Relaxed crystal structures

CaLaRu4 (F-43m), relaxed in PBE:
{"group": "F-43m", "cell": {"a": 7.653}, "sites": [["Ca", "4a", 0, 0, 0], ["La", "4c", 0.25, 0.25, 0.25], ["Ru", "16e", 0.6253, 0.6253, 0.6253]]}

RuPd2 (P4/nmm), relaxed in PBE:
{"group": "P4/nmm", "origin": 2, "cell": {"a": 2.737, "c": 11.843}, "sites": [["Ru", "2c", 0.25, 0.25, 0.0728], ["Pd", "2c", 0.25, 0.25, 0.7593], ["Pd", "2c", 0.25, 0.25, 0.4136]]}

Ru2VGe (Fm-3m), relaxed in PBE:
{"group": "Fm-3m", "cell": {"a": 6.025}, "sites": [["V", "4a", 0, 0, 0], ["Ge", "4b", 0.5, 0.5, 0.5], ["Ru", "8c", 0.25, 0.25, 0.25]]}

CaYRu4 (P63mc), relaxed in PBE:
{"group": "P6_3mc", "cell": {"a": 5.262, "c": 8.923}, "sites": [["Ca", "2b", "1/3", "2/3", 0.066], ["Y", "2b", "1/3", "2/3", 0.4326], ["Ru", "2a", 0, 0, 0.0017], ["Ru", "6c", 0.8292, 0.1708, 0.2505]]}

RuPd2 (P-3m1), relaxed in LDA:
{"group": "P-3m1", "cell": {"a": 2.675, "c": 40.164}, "sites": [["Ru", "2d", "1/3", "2/3", 0.0266], ["Ru", "2c", 0, 0, 0.081], ["Ru", "2d", "1/3", "2/3", 0.8671], ["Pd", "2d", "1/3", "2/3", 0.1881], ["Pd", "2d", "1/3", "2/3", 0.755], ["Pd", "2d", "1/3", "2/3", 0.3018], ["Pd", "2d", "1/3", "2/3", 0.6416], ["Pd", "2d", "1/3", "2/3", 0.415], ["Pd", "2d", "1/3", "2/3", 0.5283]]}
